Relaxed structures from a DFT study of the MnP-type NiSi(010) / 4 atomic planes of rock-salt TiN(001) / MnP-type NiSi(010) junction

They can include metastable forms and reference structures, such as a clean host or a free molecule. Learned potentials proposed many of the starting structures, and made any amorphous part.

One of the parted halves (64 N, 72 Ni, 72 Si and 64 Ti atoms), relaxed in r2SCAN with the first 60 atoms held:
272
Lattice="11.751 0 0 0.5616 12.142 0 0 0 45" pbc="T T F"
Si 10.04 0.251 6.5
Ni 6.264 0.564 6.5
Si 1.44 0.651 6.5
Ni 3.647 1.17 6.5
Si 5.452 2.68 6.5
Ni 1.676 2.992 6.5
Si 8.603 3.08 6.5
Ni 10.81 3.599 6.5
Si 0.864 5.108 6.5
Ni 8.838 5.42 6.5
Si 4.015 5.508 6.5
Ni 6.222 6.027 6.5
Si 8.027 7.536 6.5
Ni 4.25 7.849 6.5
Si 11.178 7.937 6.5
Ni 1.634 8.456 6.5
Si 3.439 9.965 6.5
Ni 11.413 10.277 6.5
Si 6.59 10.365 6.5
Ni 8.797 10.884 6.5
Si 7.971 0.305 8.167
Ni 9.777 1.814 8.167
Si 0.233 2.333 8.167
Ni 7.16 2.421 8.167
Si 3.383 2.733 8.167
Ni 5.188 4.243 8.167
Ni 2.572 4.849 8.167
Si 7.396 4.762 8.167
Si 10.546 5.162 8.167
Ni 0.6 6.671 8.167
Si 2.807 7.19 8.167
Ni 9.735 7.278 8.167
Si 5.958 7.59 8.167
Ni 7.763 9.1 8.167
Si 9.97 9.618 8.167
Ni 5.147 9.706 8.167
Si 1.37 10.019 8.167
Ni 3.175 11.528 8.167
Si 5.382 12.047 8.167
Ni 12.31 12.135 8.167
Si 10.04 0.251 9.835
Ni 6.264 0.564 9.835
Si 1.44 0.651 9.835
Ni 3.647 1.17 9.835
Si 5.452 2.68 9.835
Ni 1.676 2.992 9.835
Si 8.603 3.08 9.835
Ni 10.81 3.599 9.835
Si 0.864 5.108 9.835
Ni 8.838 5.42 9.835
Si 4.015 5.508 9.835
Ni 6.222 6.027 9.835
Si 8.027 7.536 9.835
Ni 4.25 7.849 9.835
Si 11.178 7.937 9.835
Ni 1.634 8.456 9.835
Si 3.439 9.965 9.835
Ni 11.413 10.277 9.835
Si 6.59 10.365 9.835
Ni 8.797 10.884 9.835
Ni 11.735 0.017 11.516
Si 7.961 0.321 11.502
Ni 9.759 1.838 11.513
Si 0.2 2.376 11.509
Ni 7.166 2.429 11.54
Si 3.41 2.742 11.509
Ni 5.216 4.226 11.484
Si 7.439 4.726 11.505
Ni 2.554 4.85 11.525
Si 10.513 5.118 11.53
Ni 0.56 6.668 11.466
Si 2.779 7.178 11.47
Ni 9.732 7.251 11.477
Si 5.964 7.589 11.483
Ni 7.763 9.097 11.503
Si 9.967 9.6 11.494
Ni 5.158 9.72 11.473
Si 1.345 10.042 11.486
Ni 3.183 11.541 11.496
Si 5.404 12.102 11.543
Si 1.459 0.729 13.122
Ni 1.659 3.006 13.139
Si 0.763 5.127 13.145
Si 4.112 5.526 13.068
Ni 6.271 5.953 13.113
Si 8.058 7.436 13.09
Ni 4.257 7.85 13.1
Ni 1.565 8.433 13.098
Si 3.428 9.921 13.096
Si 6.611 10.389 13.123
Si 10.02 0.3 13.175
Ni 3.658 1.228 13.209
Ni 8.832 5.361 13.238
Si 11.109 7.878 13.206
Ni 11.369 10.27 13.158
Ni 8.819 10.918 13.174
Ni 6.334 0.623 13.256
Si 5.498 2.753 13.276
Si 8.564 3.058 13.27
Ni 10.799 3.634 13.296
Ni 2.578 4.896 14.506
Ni 7.726 9.003 14.634
Si 5.332 11.953 14.63
Ni 0.026 0.009 14.682
Si 2.685 7.161 14.671
Si 1.344 10.021 14.698
Ni 3.15 11.466 14.713
Ni 9.854 1.911 14.837
Si 5.862 7.477 14.754
Si 9.883 9.633 14.792
Ni 5.161 9.683 14.767
Si 8.139 0.378 14.931
Si 3.254 2.811 14.909
Ni 0.479 6.602 14.871
Ni 9.688 7.246 14.924
Si 0.366 2.317 14.983
Ni 5.174 4.239 15.03
Si 7.349 4.852 15.026
Ni 7.227 2.554 15.105
Si 10.473 5.093 15.063
Ni 6.242 0.59 16.12
Ni 3.673 1.061 16.236
Ni 4.101 7.852 16.236
Ni 1.583 8.437 16.249
Ni 11.44 10.341 16.242
Si 7.206 10.459 16.226
Si 7.788 7.405 16.259
Si 1.393 4.709 16.384
Si 3.784 5.579 16.35
Si 1.432 0.238 16.526
Si 10.321 0.398 16.46
Si 3.196 9.992 16.497
Si 11.169 8.099 16.566
Si 5.309 2.605 16.696
Ni 8.801 5.427 16.686
Ni 5.991 6.151 16.685
Si 8.745 3.12 16.8
Ni 1.797 2.511 16.885
Ni 9.078 9.11 16.964
Ni 11.007 2.551 17.077
Ni 11.408 5.911 17.14
Ni 8.901 11.687 17.124
Si 5.494 9.163 17.247
Si 5.326 11.667 17.344
N 5.356 2.852 18.538
Ti 1.344 10.414 18.514
N 8.286 2.779 18.698
Ti 9.702 1.226 18.937
Ti 6.804 1.293 18.893
N 2.382 2.798 18.925
Ti 1.022 4.31 18.927
Ti 3.927 4.426 18.87
Ti 6.961 4.431 18.908
Ti 9.88 4.357 18.937
N 5.536 5.866 18.872
N 8.479 5.861 18.934
Ti 4.033 7.274 18.867
Ti 7.076 7.328 18.94
Ti 9.961 7.352 18.938
Ti 0.807 1.177 18.974
Ti 3.651 1.304 18.954
N 11.225 2.803 18.99
N 11.367 5.832 19.026
Ti 1.178 7.427 19.036
N 5.64 8.913 19.014
N 8.634 8.897 18.976
Ti 7.329 10.389 18.986
Ti 10.269 10.397 18.992
N 5.774 11.925 19.033
N 8.742 11.907 19.013
N 2.529 5.888 19.052
N 2.649 8.869 19.127
N 11.572 8.909 19.118
Ti 4.045 10.333 19.128
N 11.704 11.847 19.109
N 2.819 11.897 19.143
N 6.905 4.33 20.946
N 3.808 1.299 21.028
N 6.757 1.302 20.963
N 9.708 1.282 21.039
Ti 8.294 2.794 21.032
N 3.966 4.329 20.973
N 9.835 4.322 21.02
N 4.105 7.362 21.036
N 7.051 7.37 21.031
N 7.192 10.4 21.046
N 0.873 1.293 21.081
Ti 2.406 2.81 21.099
Ti 5.358 2.821 21.058
Ti 11.228 2.801 21.095
N 1.026 4.33 21.051
Ti 2.572 5.844 21.103
Ti 11.37 5.83 21.108
Ti 5.505 5.858 21.066
Ti 8.452 5.852 21.09
N 1.158 7.354 21.091
N 9.991 7.364 21.053
Ti 5.633 8.868 21.112
Ti 8.601 8.872 21.126
N 4.233 10.395 21.143
N 10.132 10.397 21.081
Ti 5.787 11.941 21.079
Ti 8.731 11.923 21.107
Ti 2.679 8.876 21.179
Ti 11.554 8.908 21.161
N 1.308 10.39 21.173
Ti 2.81 11.896 21.176
Ti 11.68 11.887 21.164
Ti 6.762 1.291 23.107
N 5.364 2.813 23.145
Ti 3.962 4.337 23.124
Ti 6.906 4.334 23.094
Ti 0.878 1.294 23.216
Ti 3.822 1.298 23.154
Ti 9.711 1.292 23.184
N 2.426 2.813 23.201
N 8.302 2.811 23.15
N 11.236 2.808 23.197
Ti 1.023 4.322 23.196
Ti 9.846 4.326 23.171
N 2.565 5.843 23.232
N 5.504 5.846 23.174
N 8.443 5.843 23.188
N 11.38 5.846 23.212
Ti 1.157 7.357 23.218
Ti 4.109 7.364 23.197
Ti 7.045 7.363 23.156
Ti 9.986 7.366 23.207
N 5.646 8.88 23.222
N 8.586 8.881 23.215
Ti 4.241 10.395 23.209
Ti 7.189 10.398 23.177
Ti 10.128 10.395 23.218
N 5.783 11.918 23.21
N 8.725 11.918 23.204
N 2.704 8.877 23.281
N 11.52 8.879 23.27
Ti 1.304 10.394 23.291
N 2.841 11.915 23.277
N 11.663 11.914 23.268
Ti 5.369 2.81 25.131
Ti 8.302 2.816 25.145
Ti 2.433 2.818 25.186
Ti 11.236 2.814 25.196
Ti 2.562 5.835 25.207
Ti 5.503 5.842 25.16
Ti 8.437 5.835 25.171
Ti 11.371 5.835 25.207
Ti 5.657 8.884 25.202
Ti 8.578 8.878 25.199
Ti 11.515 8.872 25.25
Ti 2.852 11.926 25.245
Ti 5.791 11.923 25.186
Ti 8.716 11.922 25.184
Ti 11.654 11.92 25.245
N 6.76 1.304 25.311
N 3.974 4.323 25.327
N 6.899 4.32 25.297
Ti 2.714 8.876 25.253
N 0.889 1.302 25.393
N 3.837 1.304 25.352
N 9.688 1.301 25.363
N 1.031 4.327 25.375
N 9.827 4.321 25.352
N 1.169 7.352 25.396
N 4.112 7.351 25.376
N 7.04 7.355 25.351
N 9.972 7.354 25.379
N 4.258 10.401 25.392
N 7.182 10.406 25.365
N 10.112 10.403 25.394
N 1.31 10.401 25.451

One of the parted halves (70 Ni and 70 Si atoms), relaxed in r2SCAN with the first 60 atoms held:
140
Lattice="11.751 0 0 0.5616 12.142 0 0 0 45" pbc="T T F"
Si 4.797 0.456 34.354
Ni 11.724 0.544 34.354
Si 7.947 0.856 34.354
Ni 9.753 2.365 34.354
Si 0.209 2.884 34.354
Ni 7.136 2.972 34.354
Si 3.359 3.284 34.354
Ni 5.165 4.794 34.354
Si 7.372 5.313 34.354
Ni 2.548 5.4 34.354
Si 10.522 5.713 34.354
Ni 0.577 7.222 34.354
Si 2.784 7.741 34.354
Ni 9.711 7.829 34.354
Si 5.934 8.141 34.354
Ni 7.739 9.651 34.354
Si 9.947 10.169 34.354
Ni 5.123 10.257 34.354
Si 1.346 10.57 34.354
Ni 3.151 12.079 34.354
Si 10.017 0.802 36.021
Ni 6.24 1.115 36.021
Si 1.416 1.202 36.021
Ni 3.623 1.721 36.021
Si 5.429 3.231 36.021
Ni 1.652 3.543 36.021
Si 8.579 3.631 36.021
Ni 10.786 4.15 36.021
Si 0.84 5.659 36.021
Ni 8.815 5.971 36.021
Si 3.991 6.059 36.021
Ni 6.198 6.578 36.021
Si 8.003 8.087 36.021
Ni 4.227 8.4 36.021
Si 11.154 8.488 36.021
Ni 1.61 9.006 36.021
Si 3.415 10.516 36.021
Ni 11.39 10.828 36.021
Si 6.566 10.916 36.021
Ni 8.773 11.435 36.021
Si 4.797 0.456 37.689
Ni 11.724 0.544 37.689
Si 7.947 0.856 37.689
Ni 9.753 2.365 37.689
Si 0.209 2.884 37.689
Ni 7.136 2.972 37.689
Si 3.359 3.284 37.689
Ni 5.165 4.794 37.689
Si 7.372 5.313 37.689
Ni 2.548 5.4 37.689
Si 10.522 5.713 37.689
Ni 0.577 7.222 37.689
Si 2.784 7.741 37.689
Ni 9.711 7.829 37.689
Si 5.934 8.141 37.689
Ni 7.739 9.651 37.689
Si 9.947 10.169 37.689
Ni 5.123 10.257 37.689
Si 1.346 10.57 37.689
Ni 3.151 12.079 37.689
Si 4.778 0.371 27.773
Ni 11.705 0.555 27.836
Si 8.003 0.922 27.772
Ni 9.734 2.384 27.835
Si 0.193 2.809 27.771
Ni 7.115 2.989 27.835
Si 3.416 3.348 27.771
Ni 5.145 4.814 27.835
Si 7.355 5.243 27.769
Ni 2.525 5.412 27.835
Si 10.58 5.77 27.772
Ni 0.557 7.236 27.835
Si 2.766 7.664 27.771
Ni 9.685 7.834 27.837
Si 5.99 8.19 27.768
Ni 7.716 9.659 27.834
Si 9.923 10.086 27.774
Ni 5.101 10.26 27.836
Si 1.403 10.629 27.774
Ni 3.131 12.092 27.836
Si 10.033 0.795 29.357
Ni 6.232 1.105 29.374
Si 1.434 1.197 29.359
Ni 3.63 1.735 29.374
Si 5.446 3.226 29.358
Ni 1.646 3.534 29.379
Si 8.595 3.625 29.36
Ni 10.791 4.162 29.38
Si 0.857 5.652 29.361
Ni 8.808 5.961 29.379
Si 4.006 6.051 29.362
Ni 6.202 6.589 29.385
Si 8.017 8.078 29.362
Ni 4.219 8.388 29.378
Si 11.169 8.478 29.359
Ni 1.613 9.018 29.379
Si 3.432 10.506 29.36
Ni 11.381 10.818 29.373
Si 6.582 10.906 29.359
Ni 8.777 11.448 29.374
Si 4.796 0.446 31.02
Si 7.955 0.862 31.021
Si 0.208 2.873 31.022
Si 3.368 3.291 31.022
Si 7.371 5.3 31.023
Si 10.53 5.72 31.024
Si 2.782 7.73 31.023
Si 5.941 8.15 31.024
Si 9.945 10.16 31.02
Si 1.352 10.576 31.021
Ni 11.725 0.543 31.052
Ni 9.752 2.365 31.053
Ni 7.137 2.971 31.053
Ni 5.164 4.794 31.056
Ni 2.549 5.4 31.056
Ni 0.576 7.223 31.055
Ni 9.712 7.829 31.054
Ni 7.739 9.652 31.053
Ni 5.123 10.258 31.054
Ni 3.151 12.08 31.052
Si 10.014 0.795 32.699
Ni 6.245 1.108 32.689
Si 1.421 1.21 32.699
Ni 3.634 1.719 32.69
Si 5.425 3.222 32.7
Ni 1.657 3.537 32.69
Si 8.584 3.639 32.7
Ni 10.797 4.147 32.69
Si 0.837 5.651 32.7
Ni 8.82 5.966 32.691
Si 3.996 6.069 32.701
Ni 6.209 6.576 32.69
Si 8 8.08 32.7
Ni 4.232 8.395 32.69
Si 11.159 8.497 32.7
Ni 1.621 9.005 32.689
Si 3.412 10.509 32.699
Ni 11.395 10.823 32.689
Si 6.571 10.925 32.7
Ni 8.784 11.433 32.689
